Relaxed structures from a DFT study of atomic B adsorbed on Al/Co-terminated CoAl(110)

They can include metastable forms and reference structures, such as a clean host or a free molecule. Learned potentials proposed many of the starting structures, and made any amorphous part.

A slab (Al32BCo32), relaxed in rev-vdW-DF2 with the first 32 atoms held:
65
Lattice="9.8332 0 0 -3.2777 9.2708 0 0 0 20" pbc="T T F"
Al 0 0 6
Co 2.458 0 6
Al 4.917 0 6
Co 7.375 0 6
Co -0.819 2.318 6
Al 1.639 2.318 6
Co 4.097 2.318 6
Al 6.555 2.318 6
Al -1.639 4.635 6
Co 0.819 4.635 6
Al 3.278 4.635 6
Co 5.736 4.635 6
Co -2.458 6.953 6
Al 0 6.953 6
Co 2.458 6.953 6
Al 4.917 6.953 6
Co 0.819 1.159 8.007
Al 3.278 1.159 8.007
Co 5.736 1.159 8.007
Al 8.194 1.159 8.007
Al 0 3.477 8.007
Co 2.458 3.477 8.007
Al 4.917 3.477 8.007
Co 7.375 3.477 8.007
Co -0.819 5.794 8.007
Al 1.639 5.794 8.007
Co 4.097 5.794 8.007
Al 6.555 5.794 8.007
Al -1.639 8.112 8.007
Co 0.819 8.112 8.007
Al 3.278 8.112 8.007
Co 5.736 8.112 8.007
Al 0.013 0.018 9.999
Co 2.456 0 9.999
Al 4.913 0.002 10.017
Co -0.818 2.315 9.999
Al 1.639 2.317 10.022
Co 4.096 2.32 9.999
Al 6.555 2.317 10.01
Al -1.636 4.633 10.017
Co 0.822 4.635 9.999
Al 3.265 4.616 9.999
Co 5.723 4.646 10.02
Co 2.473 6.944 10.02
Al 0 6.953 10.01
Al 4.916 6.952 9.994
Co 7.359 6.962 10.02
Co 4.111 9.259 10.02
Co 0.816 1.154 11.947
Co 5.734 1.176 11.933
Co 2.462 3.481 11.947
Co 7.377 3.459 11.933
Co -0.802 5.798 11.933
Co 0.803 8.108 11.933
Co 4.11 5.812 11.984
Co 5.723 8.093 11.983
Al 3.281 1.157 12.145
Al -0.003 3.478 12.145
Al 8.187 1.161 12.154
Al 4.925 3.474 12.155
Al 6.622 5.748 12.154
Al 1.634 5.801 12.155
Al -1.633 8.105 12.154
Al 3.212 8.159 12.154
B 4.916 6.952 13.153

A slab (Al32BCo32), relaxed in rev-vdW-DF2 with the first 32 atoms held:
65
Lattice="9.8332 0 0 -3.2777 9.2708 0 0 0 20" pbc="T T F"
Al 0 0 6
Co 2.458 0 6
Al 4.917 0 6
Co 7.375 0 6
Co -0.819 2.318 6
Al 1.639 2.318 6
Co 4.097 2.318 6
Al 6.555 2.318 6
Al -1.639 4.635 6
Co 0.819 4.635 6
Al 3.278 4.635 6
Co 5.736 4.635 6
Co -2.458 6.953 6
Al 0 6.953 6
Co 2.458 6.953 6
Al 4.917 6.953 6
Co 0.819 1.159 8.007
Al 3.278 1.159 8.007
Co 5.736 1.159 8.007
Al 8.194 1.159 8.007
Al 0 3.477 8.007
Co 2.458 3.477 8.007
Al 4.917 3.477 8.007
Co 7.375 3.477 8.007
Co -0.819 5.794 8.007
Al 1.639 5.794 8.007
Co 4.097 5.794 8.007
Al 6.555 5.794 8.007
Al -1.639 8.112 8.007
Co 0.819 8.112 8.007
Al 3.278 8.112 8.007
Co 5.736 8.112 8.007
Al 0.026 0.005 9.996
Co 7.405 0.042 9.956
Co -0.82 2.318 9.976
Al 1.643 2.291 9.996
Co 4.097 2.318 10.011
Al 6.552 2.344 9.996
Co 0.789 4.593 9.956
Al 8.168 4.63 9.996
Co 5.695 4.665 10.023
Co -2.459 6.953 10.011
Co 2.458 6.953 10.013
Co -0.778 9.242 10.023
Al 3.257 4.638 10.056
Al 0.01 6.935 10.055
Al 4.907 6.972 10.055
Al 1.659 9.268 10.055
Co 0.876 1.119 11.928
Co 5.761 1.288 11.935
Co 2.433 3.347 11.935
Co 7.318 3.516 11.928
Co -0.932 5.728 11.935
Co 5.849 8.179 11.935
Al 8.258 1.248 12.147
Al -0.063 3.387 12.147
Al 1.418 5.482 12.054
Co 3.888 5.942 12.09
Co 1.028 7.965 12.089
Al 3.499 8.425 12.055
Al 3.336 1.086 12.166
Al 4.858 3.549 12.165
Al 6.468 5.825 12.165
Al -1.551 8.082 12.165
B 2.458 6.954 12.948
